Relaxed structures: F-43m AlAs(110) on R-3 CaSnF6(01-12)

4 cells of AlAs(110) on 3 of CaSnF6(01-12), with [001] along [01-1-1]; the film is strained by +3.9% and −3.1% in the plane and −0.8% along its normal. The learned potential PET-MAD placed the film on the substrate, for up to three pairs of terminations. DFT then relaxed up to 6 Å on each side of the interface, with the rest of the substrate held and the rest of the film rigid, and the same atoms of each slab alone.

The interface (36 Al, 36 As, 15 Ca, 90 F and 15 Sn atoms), relaxed in r2SCAN+rVV10:
192
Lattice="0 5.8886 0 -15.5289 0 0 0 0 50.4" pbc="T T F"
F -12.015 5.85 6.955
F -6.839 5.85 6.955
F -1.663 5.85 6.955
F -14.498 0.696 8.136
F -9.321 0.696 8.136
F -4.145 0.696 8.136
F -13.766 3.859 8.072
F -8.59 3.859 8.072
F -3.414 3.859 8.072
Sn -12.88 5.557 8.643
Sn -7.704 5.557 8.643
Sn -2.528 5.557 8.643
Ca -15.464 2.577 8.759
Ca -10.288 2.577 8.759
Ca -5.112 2.577 8.759
F -12.09 1.381 9.299
F -6.913 1.381 9.299
F -1.737 1.381 9.299
F -11.345 4.454 9.264
F -6.168 4.454 9.264
F -0.992 4.454 9.264
F -13.644 5.275 10.453
F -8.467 5.275 10.453
F -3.291 5.275 10.453
F -14.715 2.3 10.81
F -9.539 2.3 10.81
F -4.363 2.3 10.81
F -11.152 0.304 11.993
F -5.976 0.304 11.993
F -0.799 0.304 11.993
F -11.938 3.021 12.001
F -6.762 3.021 12.001
F -1.585 3.021 12.001
Sn -10.353 2.008 12.586
Sn -5.176 2.008 12.586
Sn 0 2.008 12.586
Ca -12.941 4.952 12.586
Ca -7.764 4.952 12.586
Ca -2.588 4.952 12.586
F -13.934 0.998 13.175
F -8.758 0.998 13.175
F -3.581 0.998 13.175
F -14.728 3.715 13.181
F -9.552 3.715 13.181
F -4.375 3.715 13.181
F -11.147 1.703 14.371
F -5.97 1.703 14.371
F -0.794 1.703 14.371
F -12.147 4.588 14.663
F -6.971 4.588 14.663
F -1.794 4.588 14.663
F -13.742 2.576 15.853
F -8.566 2.576 15.853
F -3.389 2.576 15.853
F -14.536 5.292 15.859
F -9.36 5.292 15.859
F -4.183 5.292 15.859
Ca -10.353 1.338 16.448
Ca -5.176 1.338 16.448
Ca 0 1.338 16.448
Sn -12.941 4.283 16.448
Sn -7.764 4.283 16.448
Sn -2.588 4.283 16.448
F -12.14 0.101 17.044
F -6.963 0.101 17.044
F -1.787 0.101 17.044
F -11.346 3.274 17.038
F -6.169 3.274 17.038
F -0.993 3.274 17.038
F -13.735 3.978 18.234
F -8.558 3.978 18.234
F -3.382 3.978 18.234
F -14.735 0.974 18.526
F -9.559 0.974 18.526
F -4.382 0.974 18.526
F -11.948 1.678 19.721
F -6.771 1.678 19.721
F -1.595 1.678 19.721
F -11.154 4.851 19.716
F -5.978 4.851 19.716
F -0.801 4.851 19.716
Sn -10.353 0.669 20.311
Sn -5.176 0.669 20.311
Sn 0 0.669 20.311
Ca -12.941 3.614 20.311
Ca -7.764 3.614 20.311
Ca -2.588 3.614 20.311
F -8.732 5.564 20.849
F -14.726 2.373 20.893
F -9.562 2.381 20.896
F -4.36 2.364 20.912
F -13.922 5.557 20.869
F -3.569 5.556 20.878
F -5.874 0.36 22.125
F -0.723 0.398 22.132
F -10.973 0.357 22.173
F -1.718 3.338 22.301
F -12.31 3.139 22.406
F -7.095 3.263 22.355
F -4.201 3.912 23.488
F -3.197 1.282 23.592
F -14.565 4.124 23.706
F -13.833 1.284 23.785
F -8.534 1.384 23.939
Sn -2.531 3.055 24.057
F -9.275 3.994 24.089
Ca -4.947 0.037 24.205
Sn -13.03 3.009 24.233
Sn -7.555 3.054 24.238
Ca -0.122 0.109 24.325
Ca -10.32 0.098 24.418
F -5.883 2.05 24.444
F -0.837 2.251 24.595
F -12.087 4.662 24.641
F -6.793 4.819 24.571
F -2.033 4.876 24.558
F -11.42 2.049 24.837
F -3.171 2.84 25.964
F -14.012 2.892 26.04
F -7.526 2.902 26.249
As -8.867 0.249 27.236
As -4.964 0.416 27.217
As -0.96 0.513 27.228
As -12.704 0.276 27.287
Al -3 1.812 27.506
Al -6.985 1.743 27.579
Al -14.487 1.865 27.554
Al -10.781 1.496 27.931
Al -4.934 4.922 29.247
Al -1.026 4.981 29.235
As -2.969 3.467 29.303
Al -8.806 4.848 29.315
As -10.773 3.41 29.39
As -6.857 3.392 29.372
As -14.648 3.451 29.377
Al -12.72 4.908 29.358
As -8.806 0.443 31.307
As -12.701 0.472 31.345
As -4.917 0.453 31.293
As -1.062 0.463 31.303
Al -6.857 1.938 31.348
Al -14.657 1.956 31.335
Al -2.988 1.984 31.299
Al -10.747 1.933 31.371
As -14.636 3.415 33.31
As -10.754 3.415 33.31
As -6.872 3.415 33.31
As -2.99 3.415 33.31
Al -12.695 4.904 33.31
Al -8.813 4.904 33.31
Al -4.931 4.904 33.31
Al -1.048 4.904 33.31
As -12.695 0.47 35.297
As -8.813 0.47 35.297
As -4.931 0.47 35.297
As -1.048 0.47 35.297
Al -14.636 1.96 35.297
Al -10.754 1.96 35.297
Al -6.872 1.96 35.297
Al -2.989 1.96 35.297
As -14.636 3.415 37.285
As -10.754 3.415 37.285
As -6.872 3.415 37.285
As -2.99 3.415 37.285
Al -12.695 4.904 37.285
Al -8.813 4.904 37.285
Al -4.931 4.904 37.285
Al -1.048 4.904 37.285
As -12.693 0.442 39.287
As -8.811 0.442 39.287
As -4.928 0.442 39.287
As -1.046 0.442 39.287
Al -14.633 1.945 39.252
Al -10.751 1.945 39.252
Al -6.869 1.945 39.252
Al -2.986 1.945 39.252
As -14.636 3.427 41.239
As -10.754 3.427 41.239
As -6.871 3.427 41.239
As -2.989 3.427 41.239
Al -12.693 4.921 41.347
Al -8.811 4.921 41.347
Al -4.929 4.921 41.347
Al -1.046 4.921 41.347
Al -14.639 1.526 42.745
Al -10.757 1.526 42.745
Al -6.875 1.526 42.745
Al -2.993 1.526 42.745
As -12.699 0.318 43.439
As -8.816 0.318 43.439
As -4.934 0.318 43.439
As -1.052 0.318 43.439

The strained slab of F-43m AlAs(110) alone (36 Al and 36 As atoms), relaxed in r2SCAN+rVV10:
72
Lattice="0 5.8886 0 -15.5289 0 0 0 0 30.24" pbc="T T F"
As -12.699 0.314 6.982
As -8.817 0.314 6.983
As -4.935 0.313 6.981
As -1.053 0.315 6.983
Al -14.639 1.524 7.675
Al -10.757 1.524 7.674
Al -6.874 1.523 7.675
Al -2.994 1.524 7.674
Al -12.694 4.919 9.072
Al -8.811 4.919 9.073
Al -4.93 4.919 9.072
Al -1.048 4.92 9.072
As -14.638 3.425 9.179
As -10.754 3.425 9.178
As -6.871 3.424 9.178
As -2.989 3.425 9.178
As -12.694 0.447 11.131
As -8.811 0.447 11.13
As -4.929 0.447 11.13
As -1.048 0.448 11.131
Al -14.634 1.95 11.165
Al -10.751 1.949 11.164
Al -6.869 1.949 11.164
Al -2.988 1.95 11.164
As -14.637 3.414 13.13
As -10.755 3.414 13.13
As -6.873 3.414 13.13
As -2.99 3.414 13.13
Al -12.696 4.904 13.13
Al -8.813 4.904 13.13
Al -4.931 4.904 13.13
Al -1.049 4.904 13.13
As -12.696 0.47 15.118
As -8.814 0.47 15.118
As -4.931 0.47 15.118
As -1.049 0.47 15.118
Al -14.637 1.96 15.118
Al -10.755 1.96 15.118
Al -6.872 1.96 15.118
Al -2.99 1.96 15.118
As -14.637 3.414 17.105
As -10.755 3.414 17.105
As -6.873 3.414 17.105
As -2.99 3.414 17.105
Al -12.696 4.904 17.105
Al -8.813 4.904 17.105
Al -4.931 4.904 17.105
Al -1.049 4.904 17.105
As -12.694 0.442 19.107
As -8.811 0.442 19.107
As -4.929 0.442 19.107
As -1.047 0.442 19.107
Al -14.634 1.945 19.072
Al -10.752 1.945 19.072
Al -6.869 1.945 19.072
Al -2.987 1.945 19.072
As -14.637 3.427 21.06
As -10.754 3.427 21.06
As -6.872 3.427 21.06
As -2.99 3.427 21.06
Al -12.694 4.921 21.168
Al -8.812 4.921 21.168
Al -4.929 4.921 21.168
Al -1.047 4.921 21.168
Al -14.64 1.526 22.565
Al -10.758 1.526 22.565
Al -6.875 1.526 22.565
Al -2.993 1.526 22.565
As -12.699 0.318 23.259
As -8.817 0.318 23.259
As -4.935 0.318 23.259
As -1.053 0.318 23.259
